Relaxed surfaces of TaW6 (R-3m)

Miller indices refer to the conventional cell with roughly a = 4.5 Å, c = 19.2 Å. A slab's termination, or an adsorbate's site, needn't be the most stable one. Unless it was free, the lattice is the bulk crystal's, which may come from another functional.

A (10-17) slab (5 Ta and 30 W atoms), relaxed in r2SCAN+D4:
35
Lattice="4.4938 0 0 -2.2469 11.1234 0 0 0 23.9241" pbc="T T F"
Ta 2.247 6.357 7.423
W 2.247 0.043 7.517
W 0 1.587 7.543
W 2.247 3.179 7.542
W -0.001 7.988 7.53
W 0.001 4.715 7.551
W 2.247 9.554 7.564
W 0 0.018 9.711
W 2.247 1.587 9.714
W 0 3.196 9.692
W 2.247 4.769 9.717
W 0 6.369 9.683
W 2.247 7.931 9.729
Ta 0 9.537 9.727
W 2.247 3.199 11.937
W 2.247 6.374 11.938
Ta 0 1.592 11.962
W 0 4.776 11.956
W 0 7.934 11.986
W 2.247 9.532 11.968
W 0 11.109 11.987
W 2.247 1.597 14.21
W 0 3.166 14.214
Ta 2.247 4.771 14.197
W 0 6.377 14.195
W 2.247 7.939 14.241
W 0 9.539 14.208
W 2.247 11.111 14.232
W 2.247 0.005 16.382
W 0 1.598 16.382
W 2.247 3.141 16.407
W 0 4.754 16.36
W 2.248 6.319 16.394
W 2.246 9.593 16.373
Ta 0 7.951 16.501

A (11-20) slab (5 Ta and 30 W atoms), relaxed in r2SCAN+D4:
35
Lattice="6.9283 0 0 -2.9147 7.2171 0 0 0 23.8876" pbc="T T F"
Ta 0 0 7.4
W 2.588 1.049 7.524
W 5.087 2.074 7.516
W 0.731 3.079 7.537
W 3.283 4.138 7.537
W -1.073 5.143 7.516
W 1.426 6.168 7.524
W 4.754 0.511 9.684
W 0.381 1.547 9.689
W 2.902 2.568 9.7
Ta -1.457 3.609 9.705
W 1.111 4.649 9.7
W 3.632 5.67 9.689
W -0.741 6.707 9.684
Ta 0 0 11.944
W 2.576 1.037 11.944
W 5.087 2.054 11.944
W 0.731 3.089 11.944
W 3.283 4.128 11.944
W -1.073 5.164 11.944
W 1.438 6.18 11.944
W 4.754 0.511 14.204
W 0.381 1.547 14.199
W 2.902 2.568 14.187
Ta -1.457 3.609 14.183
W 1.111 4.649 14.187
W 3.632 5.67 14.199
W -0.741 6.707 14.204
W 2.588 1.049 16.364
W 5.087 2.074 16.372
W 0.731 3.079 16.351
W 3.283 4.138 16.351
W -1.073 5.143 16.372
W 1.426 6.168 16.364
Ta 0 0 16.487

A (0001) slab (2 Ta and 12 W atoms), relaxed in r2SCAN+D4 with the first 6 atoms held:
14
Lattice="4.4938 0 0 -2.2469 3.8917 0 0 0 26.8102" pbc="T T F"
W 0 2.594 11.102
W 2.247 1.297 12.042
W 0 0 12.936
Ta 0 2.594 13.874
W 2.247 1.297 14.813
W 0 0 15.706
Ta 0 0 7.621
W 0 2.594 8.493
W 2.247 1.297 9.187
W 0 0 10.239
W 0 2.594 16.621
W 2.247 1.297 17.666
W 0 0 18.371
W 0 2.594 19.087

A (10-14) slab (4 Ta and 24 W atoms), relaxed in r2SCAN+D4:
28
Lattice="4.4938 0 0 0 8.2581 0 0 0 26.553" pbc="T T F"
W 0 4.707 7.661
W 2.247 6.147 8.034
W 0 7.646 8.419
Ta 2.247 0.935 8.667
W 0 2.477 9.18
W 2.247 3.927 9.568
W 0 5.529 10.03
W 2.247 7.027 10.483
W 0 0.321 10.877
W 2.247 1.803 11.313
Ta 0 3.363 11.756
W 2.247 4.907 12.183
W 0 6.418 12.655
W 2.247 7.974 13.057
W 0 1.206 13.496
W 2.247 2.762 13.898
W 0 4.273 14.37
Ta 2.247 5.817 14.797
W 0 7.377 15.24
W 2.247 0.601 15.676
W 0 2.153 16.071
W 2.247 3.651 16.523
W 0 5.253 16.985
W 2.247 6.703 17.373
Ta 0 8.245 17.886
W 2.247 1.535 18.134
W 0 3.033 18.519
W 2.247 4.473 18.892

A (21-37) slab (8 Ta and 48 W atoms), relaxed in r2SCAN+D4:
56
Lattice="9.4016 0 0 -1.8838 9.2109 0 0 0 24.0011" pbc="T T F"
Ta 8.281 4.064 7.528
W 2.382 0.158 7.647
W 7.504 1.447 7.618
W 3.206 2.763 7.64
W 4.06 5.348 7.622
W -0.357 6.758 7.622
W 4.82 8.012 7.651
W 4.829 0.446 8.746
W 1.35 4.361 8.732
Ta 2.144 7.019 8.686
W 7.251 8.306 8.748
W 0.523 1.752 8.756
W 5.656 3.04 8.751
W 6.422 5.684 8.767
W 2.982 1.988 10.047
W 3.754 4.631 10.049
W -0.527 5.933 10.029
Ta 7.26 0.674 10.064
W 8.052 3.325 10.059
W 4.572 7.24 10.05
W 0.269 8.579 10.056
W 0.292 0.869 11.333
W 5.356 2.217 11.344
Ta 1.076 3.521 11.335
W 6.192 4.819 11.325
W 1.869 6.164 11.332
W 6.987 7.46 11.34
W 2.685 8.778 11.328
W 2.685 1.09 12.674
W 7.784 2.408 12.661
W 3.501 3.704 12.669
W -0.822 5.049 12.676
Ta 4.294 6.346 12.666
W 0.013 7.651 12.657
W 5.078 8.999 12.668
W 5.101 1.289 13.945
W 6.719 6.542 13.942
Ta 7.512 9.194 13.937
W 0.798 2.628 13.951
W 5.897 3.935 13.972
W 1.616 5.237 13.952
W 2.387 7.88 13.954
W 8.349 4.184 15.234
W -0.286 6.828 15.25
W 4.847 8.116 15.245
W 2.424 0.211 15.255
W 7.52 1.562 15.253
Ta 3.226 2.849 15.315
W 4.02 5.507 15.269
W 4.872 0.499 16.354
W 0.55 1.856 16.35
W 5.727 3.11 16.379
W 1.31 4.52 16.379
W 2.164 7.104 16.361
W 7.268 8.421 16.384
Ta 6.491 5.803 16.473

A (10-10) slab (8 Ta and 48 W atoms), relaxed in r2SCAN+D4:
56
Lattice="4.4938 0 0 0 19.2727 0 0 0 23.9807" pbc="T T F"
Ta 0 19.165 7.528
W 0 2.695 7.633
W 0 5.391 7.604
W 0 8.18 7.633
W 0 10.937 7.635
W 0 13.702 7.603
W 0 16.385 7.624
W 2.247 0.916 8.736
W 2.247 3.635 8.744
Ta 2.247 6.415 8.699
W 2.247 9.192 8.739
W 2.247 11.904 8.725
W 2.247 14.665 8.738
W 2.247 17.428 8.737
W 0 1.84 10.033
W 0 4.616 10.037
W 0 7.375 10.041
W 0 10.098 10.048
Ta 0 12.872 10.047
W 0 15.642 10.046
W 0 18.362 10.033
Ta 2.247 0.008 11.326
W 2.247 2.782 11.323
W 2.247 5.499 11.32
W 2.247 8.265 11.328
W 2.247 11.022 11.322
W 2.247 13.796 11.33
W 2.247 16.51 11.322
W 0 0.925 12.661
W 0 3.642 12.658
Ta 0 6.416 12.654
W 0 9.187 12.659
W 0 11.901 12.651
W 0 14.675 12.659
W 0 17.432 12.653
W 2.247 1.808 13.944
W 2.247 4.584 13.947
W 2.247 7.335 13.948
W 2.247 10.055 13.935
Ta 2.247 12.825 13.934
W 2.247 15.599 13.933
W 2.247 18.322 13.94
W 0 2.789 15.237
W 0 5.508 15.245
W 0 8.269 15.243
W 0 11.032 15.243
W 0 16.505 15.242
Ta 0 0.01 15.282
W 0 13.793 15.256
W 2.247 3.729 16.347
W 2.247 14.76 16.346
W 2.247 17.517 16.347
W 2.247 1.033 16.377
W 2.247 9.312 16.356
W 2.247 11.995 16.377
Ta 2.247 6.532 16.453

A (0 1 -1 14) slab (8 Ta and 48 W atoms), relaxed in r2SCAN+D4:
56
Lattice="4.4938 0 0 0 19.2642 0 0 0 24.0235" pbc="T T F"
Ta 0 4.697 7.548
W 0 1.929 7.613
W 0 7.467 7.647
W 0 12.946 7.636
W 0 15.636 7.621
W 0 10.2 7.654
W 0 18.408 7.675
Ta 2.247 0.922 8.73
W 2.247 6.444 8.748
W 2.247 9.208 8.744
W 2.247 11.948 8.726
W 2.247 3.695 8.777
W 2.247 14.689 8.771
W 2.247 17.418 8.763
W 0 2.739 10.032
W 0 8.234 10.039
W 0 5.491 10.059
W 0 10.994 10.063
W 0 13.731 10.063
Ta 0 16.49 10.086
W 0 19.259 10.085
W 2.247 4.573 11.316
W 2.247 7.334 11.327
W 2.247 10.078 11.311
W 2.247 1.832 11.363
Ta 2.247 12.835 11.353
W 2.247 15.597 11.392
W 2.247 18.342 11.354
W 0 6.425 12.631
W 0 0.927 12.66
W 0 3.68 12.67
Ta 0 9.187 12.67
W 0 11.944 12.712
W 0 14.688 12.697
W 0 17.449 12.708
W 2.247 2.764 13.938
Ta 2.247 5.533 13.937
W 2.247 0.02 13.991
W 2.247 8.292 13.96
W 2.247 11.029 13.96
W 2.247 13.788 13.984
W 2.247 16.531 13.964
W 0 18.327 15.247
Ta 0 1.836 15.293
W 0 4.604 15.26
W 0 7.334 15.253
W 0 10.074 15.298
W 0 12.815 15.279
W 0 15.578 15.276
W 2.247 3.614 16.348
W 2.247 0.83 16.41
W 2.247 6.386 16.402
W 2.247 9.076 16.387
W 2.247 11.822 16.37
W 2.247 14.555 16.377
Ta 2.247 17.326 16.476
